Relaxed surfaces of Ti9Mg6N16 (P2)

Miller indices refer to the conventional cell with roughly a = 6.0 Å, b = 11.9 Å, c = 5.3 Å, beta = 124.4°. A slab's termination, or an adsorbate's site, needn't be the most stable one. Unless it was free, the lattice is the bulk crystal's, which may come from another functional.

A (24-1) slab (30 Mg, 80 N and 45 Ti atoms), relaxed in r2SCAN with the first 31 atoms held:
155
Lattice="8.5796 0 0 -0.033 16.9118 0 0 0 23.3732" pbc="T T F"
Ti 8.571 2.04 11.632
Ti 2.133 4.16 11.638
Ti 6.422 4.157 11.634
N 2.033 6.225 11.61
N 6.514 6.246 11.589
Ti 8.563 6.214 11.578
N 2.039 10.527 11.643
N 4.383 12.645 11.635
Mg 4.257 14.736 11.644
Ti 6.398 16.852 11.645
N 8.428 16.873 11.624
Mg 2.141 0 11.706
N 6.585 2.102 11.742
N 1.978 2.15 11.693
N 4.296 4.222 11.684
N 8.549 4.206 11.7
Mg 4.273 6.328 11.692
Mg 2.124 8.402 11.652
N 4.379 8.415 11.672
N 8.449 8.423 11.664
Ti 6.414 8.491 11.741
Mg 4.265 10.533 11.669
N 6.491 10.507 11.663
Ti 8.555 10.547 11.683
N 8.429 12.614 11.667
Mg 2.116 12.659 11.681
Ti 6.406 12.666 11.688
N 2.005 14.785 11.693
N 6.509 14.785 11.693
N 4.367 16.831 11.667
Ti 8.547 14.888 11.795
N 8.468 4.193 7.245
Mg 4.283 2.013 7.353
Mg 2.233 4.227 7.372
N 0.029 8.364 7.388
N 2.023 10.411 7.447
N 6.54 10.406 7.382
Mg 4.283 10.548 7.381
Mg 2.11 12.618 7.359
N 4.412 12.622 7.442
N 8.46 12.551 7.356
N 6.51 14.685 7.394
Mg 4.28 14.761 7.374
N 8.424 16.799 7.356
Mg 2.077 16.88 7.356
N 1.993 2.095 7.5
N 6.553 2.057 7.453
N 4.442 4.063 7.503
Ti 1.949 8.375 7.514
Ti 6.32 8.428 7.531
N 4.411 8.471 7.529
N 2.004 14.743 7.478
N 4.408 16.856 7.453
Ti 6.453 0.06 7.586
Ti 8.564 2.286 7.636
Ti 6.307 4.194 7.568
N 1.952 6.337 7.57
N 6.571 6.255 7.605
Ti 8.521 10.591 7.587
Ti 6.407 12.744 7.558
Ti 8.542 14.837 7.559
Ti 8.553 6.115 7.685
N 2.182 8.374 9.449
Ti 4.236 0.057 9.542
Ti 2.14 2.045 9.481
N 4.158 2.044 9.512
Ti 4.249 4.035 9.546
Ti 2.257 6.223 9.484
Ti 6.311 6.268 9.528
Ti 4.256 8.386 9.456
N 6.329 8.354 9.496
N 0.027 10.536 9.531
N 4.148 10.529 9.55
Mg 6.371 10.537 9.543
N 2.214 12.622 9.533
Ti 4.249 12.684 9.529
N 6.339 12.66 9.523
N 4.144 14.726 9.534
N 0.048 14.769 9.473
Ti 2.156 14.764 9.459
Mg -0.001 16.868 9.525
N 0.077 2.066 9.55
Mg 6.417 2.098 9.612
N 2.312 4.191 9.628
N 6.271 4.237 9.569
N 4.249 6.335 9.603
N 8.545 6.301 9.591
Mg 8.544 8.42 9.575
Ti 2.192 10.61 9.571
Mg -0.013 12.67 9.567
Mg 6.39 14.776 9.56
N 2.222 16.896 9.559
N 6.321 16.902 9.551
Ti 4.245 16.812 13.62
N 2.237 4.14 13.718
N 0.042 14.777 13.747
N 4.143 14.776 13.715
N 6.249 0.025 13.816
Ti 6.419 2.04 13.762
Ti 2.259 2.067 13.769
N 4.229 2.116 13.798
N 8.528 2.074 13.793
Ti 4.252 4.138 13.769
N 6.353 4.129 13.774
Mg 0.02 4.184 13.816
N 0.061 6.291 13.831
N 4.17 6.293 13.794
Mg 6.397 6.296 13.757
Mg 0.027 8.416 13.782
N 2.229 8.385 13.796
N 6.364 8.418 13.784
N 4.153 10.504 13.806
N 0.05 10.554 13.821
Mg 6.373 10.569 13.812
Mg -0.003 12.671 13.793
N 2.233 12.672 13.828
N 6.339 12.696 13.826
Ti 2.168 14.725 13.785
Mg 6.366 14.809 13.775
Ti 2.188 6.34 13.907
Ti 4.224 8.43 13.871
Ti 2.19 10.563 13.912
N 2.292 16.901 13.877
Ti 4.253 12.724 13.956
Ti 8.561 1.923 15.68
Ti 8.549 15.029 15.668
N 2.031 1.975 15.798
N 6.501 1.986 15.764
Ti 6.454 4.269 15.795
N 2.022 6.254 15.839
Ti 8.546 6.317 15.762
Ti 6.472 8.49 15.777
Ti 8.531 10.674 15.786
N 4.454 12.57 15.84
Ti 6.405 12.865 15.797
N 1.913 14.9 15.803
Ti 2.301 16.837 15.796
Ti 6.215 16.823 15.777
N 4.307 0.031 15.915
Mg 4.3 2.121 15.949
N 4.411 4.167 15.896
N 6.519 6.201 15.911
N 4.419 8.377 15.87
N 2.004 10.529 15.869
N 6.574 14.806 15.881
Mg 2.098 4.14 15.971
N 8.446 4.125 15.991
Mg 4.305 6.267 15.954
N 8.457 8.301 15.988
Mg 2.091 8.406 15.988
N 6.545 10.415 15.961
Mg 4.317 10.496 15.98
N 8.445 12.595 15.979
Mg 2.164 12.752 15.995
N 8.482 16.904 16.071

A (001) slab (18 Mg, 48 N and 27 Ti atoms), relaxed in r2SCAN with the first 31 atoms held:
93
Lattice="5.9752 0 0 0 11.9667 0 0 0 25.7049" pbc="T T F"
N 1.46 7.406 11.64
N 4.5 10.39 11.648
N 1.471 1.481 11.744
N 4.475 4.439 11.652
N 4.481 1.481 11.78
Ti 2.976 2.815 11.762
Mg 5.963 2.976 11.762
Mg 2.976 5.935 11.762
Ti 5.963 5.955 11.762
Mg 5.963 8.892 11.762
Ti 2.976 9.106 11.762
Ti 5.963 11.866 11.762
N 1.476 4.439 11.872
N 4.492 7.406 11.884
N 1.451 10.39 11.876
N 0.017 0.021 13.749
N 2.955 2.845 13.811
N 5.972 5.913 13.826
N 2.97 8.961 13.8
Ti 1.476 1.404 13.907
Ti 4.464 1.399 13.907
Mg 4.464 4.415 13.907
Ti 1.476 4.542 13.907
Mg 1.476 7.449 13.907
Ti 4.464 7.458 13.907
Ti 1.476 10.39 13.907
Mg 4.464 10.475 13.907
N 5.972 2.845 14.002
N 2.955 5.913 13.988
N 5.957 8.961 14.014
N 2.935 0.021 14.065
N 1.376 4.361 7.32
N 4.37 7.315 7.294
N 1.537 10.341 7.341
Mg 2.955 2.985 7.433
Mg 5.955 5.936 7.395
Mg 3.016 8.864 7.387
Ti 0.103 2.935 7.535
Ti 3.065 5.994 7.539
Ti 0.149 9.14 7.524
Ti 3.1 11.85 7.501
N 4.359 1.448 7.563
N 1.451 1.504 7.63
N 4.414 4.445 7.598
N 1.454 7.424 7.594
N 4.444 10.382 7.594
N 3.039 11.93 9.39
Ti 1.451 1.397 9.518
Ti 4.447 1.416 9.489
N 5.955 2.889 9.494
N 2.99 5.937 9.504
N 0.024 8.976 9.475
Mg 1.494 4.427 9.6
Ti 4.489 4.508 9.603
Ti 1.502 7.46 9.597
Mg 4.49 7.452 9.572
Ti 4.486 10.402 9.591
Mg 1.512 10.479 9.595
N 3.005 2.866 9.737
N 5.952 5.909 9.717
N 2.99 8.939 9.748
N 5.936 0.01 9.788
Ti 0.04 2.917 16.018
Mg 2.973 2.976 16.043
N 1.443 4.403 15.96
N 4.43 7.39 15.953
Ti 5.969 9.069 16.049
N 1.501 10.383 15.962
Ti 2.891 11.822 16.049
N 1.491 1.47 16.119
N 4.442 1.473 16.073
Mg 5.969 5.947 16.07
Ti 3.017 5.972 16.053
Mg 2.98 8.896 16.068
N 4.461 4.458 16.18
N 1.487 7.43 16.209
N 4.438 10.395 16.211
Ti 1.504 1.445 18.046
Ti 4.484 1.423 17.999
N 5.905 2.843 18.086
Ti 4.512 4.546 18.106
N 2.955 5.885 18.11
Ti 1.551 7.515 18.113
N 5.909 8.953 18.105
Ti 4.528 10.461 18.101
N 2.937 11.937 18.088
Mg 1.469 4.404 18.229
Mg 1.425 10.449 18.245
N 2.938 2.776 18.324
Mg 4.46 7.43 18.258
N 5.876 5.836 18.359
N 2.877 8.864 18.367
N 5.796 11.941 18.47
